Relaxed structures: P4/mmm FeNi(101) on Pm-3m FeNi3(111)

2 cells of FeNi(101) on 1 of FeNi3(111), with [010] along [10-1]; the film is strained by −0.8% and −0.9% in the plane and +0.9% along its normal. The learned potential PET-MAD placed the film on the substrate, for up to three pairs of terminations. DFT then relaxed up to 6 Å on each side of the interface, with the rest of the substrate held and the rest of the film rigid, and the same atoms of each slab alone.

The interface (18 Fe and 30 Ni atoms), relaxed in r2SCAN+rVV10:
48
Lattice="4.9563 0 0 -2.4781 4.2923 0 0 0 35.84" pbc="T T F"
Ni 0 1.431 6.729
Fe 2.478 1.431 6.729
Ni -1.239 3.577 6.729
Ni 1.239 3.577 6.729
Ni 1.239 0.715 8.752
Ni 3.717 0.715 8.752
Fe 0 2.861 8.752
Ni 2.478 2.861 8.752
Fe 0 0 10.776
Ni 2.478 0 10.776
Ni -1.239 2.146 10.776
Ni 1.239 2.146 10.776
Ni 0.002 1.442 12.793
Fe 2.48 1.442 12.788
Ni -1.236 3.585 12.789
Ni 1.24 3.586 12.79
Ni 1.246 0.734 14.796
Ni 3.718 0.734 14.796
Fe 0.004 2.882 14.832
Ni 2.482 2.889 14.794
Fe 0.009 0.072 16.816
Ni 2.487 0.066 16.829
Ni -1.252 2.192 16.817
Ni 1.268 2.192 16.818
Ni 1.247 0.744 18.85
Fe 0.001 2.89 18.839
Ni 3.716 0.743 18.85
Fe 2.479 2.865 18.925
Fe 0.007 0.067 20.915
Fe 2.485 0.066 20.914
Ni -1.227 2.207 20.917
Ni 1.238 2.207 20.917
Fe 0.01 1.481 22.962
Fe 2.49 1.487 22.958
Ni -1.226 3.631 22.96
Ni 1.249 3.631 22.96
Ni 1.257 0.771 25.008
Ni 3.735 0.771 25.008
Fe 0.018 2.917 25.008
Fe 2.496 2.917 25.008
Fe 0.018 0.054 27.066
Fe 2.496 0.054 27.066
Ni -1.221 2.2 27.066
Ni 1.257 2.2 27.066
Fe 0.018 1.483 29.125
Fe 2.496 1.483 29.125
Ni -1.221 3.629 29.125
Ni 1.257 3.629 29.125

The slab of Pm-3m FeNi3(111) alone (6 Fe and 18 Ni atoms), relaxed in r2SCAN+rVV10:
24
Lattice="4.9563 0 0 -2.4781 4.2923 0 0 0 24" pbc="T T F"
Ni 0 1.431 6.941
Fe 2.478 1.431 6.941
Ni -1.239 3.577 6.941
Ni 1.239 3.577 6.941
Ni 1.239 0.715 8.965
Ni 3.717 0.715 8.965
Fe 0 2.861 8.965
Ni 2.478 2.861 8.965
Fe 0 0 10.988
Ni 2.478 0 10.988
Ni -1.239 2.146 10.988
Ni 1.239 2.146 10.988
Ni -0.002 1.434 13.011
Fe 2.476 1.432 13.007
Ni -1.24 3.578 13.01
Ni 1.235 3.577 13.011
Ni 1.243 0.712 15.025
Ni 3.723 0.712 15.024
Ni 2.483 2.86 15.025
Fe 0.004 2.859 15.066
Ni -1.228 2.149 17.013
Ni 1.235 2.148 17.014
Fe -2.474 4.29 17.03
Ni 0.004 4.281 17.013

The strained slab of P4/mmm FeNi(101) alone (12 Fe and 12 Ni atoms), relaxed in r2SCAN+rVV10:
24
Lattice="4.9563 0 0 -2.4781 4.2923 0 0 0 24" pbc="T T F"
Ni 1.23 0.726 6.933
Ni 3.708 0.726 6.933
Fe -0.007 2.854 6.856
Fe 2.471 2.854 6.856
Fe -0.006 0.112 8.947
Fe 2.472 0.112 8.947
Ni -1.245 2.267 8.903
Ni 1.233 2.267 8.903
Fe 0.005 1.539 10.983
Fe 2.483 1.539 10.983
Ni -1.236 3.677 10.979
Ni 1.242 3.677 10.979
Ni 1.247 0.794 13.029
Ni 3.725 0.794 13.029
Fe 0.008 2.94 13.029
Fe 2.486 2.94 13.029
Fe 0.008 0.077 15.088
Fe 2.486 0.077 15.088
Ni -1.231 2.223 15.088
Ni 1.247 2.223 15.088
Fe 0.008 1.506 17.146
Fe 2.486 1.506 17.146
Ni -1.231 3.652 17.146
Ni 1.247 3.652 17.146
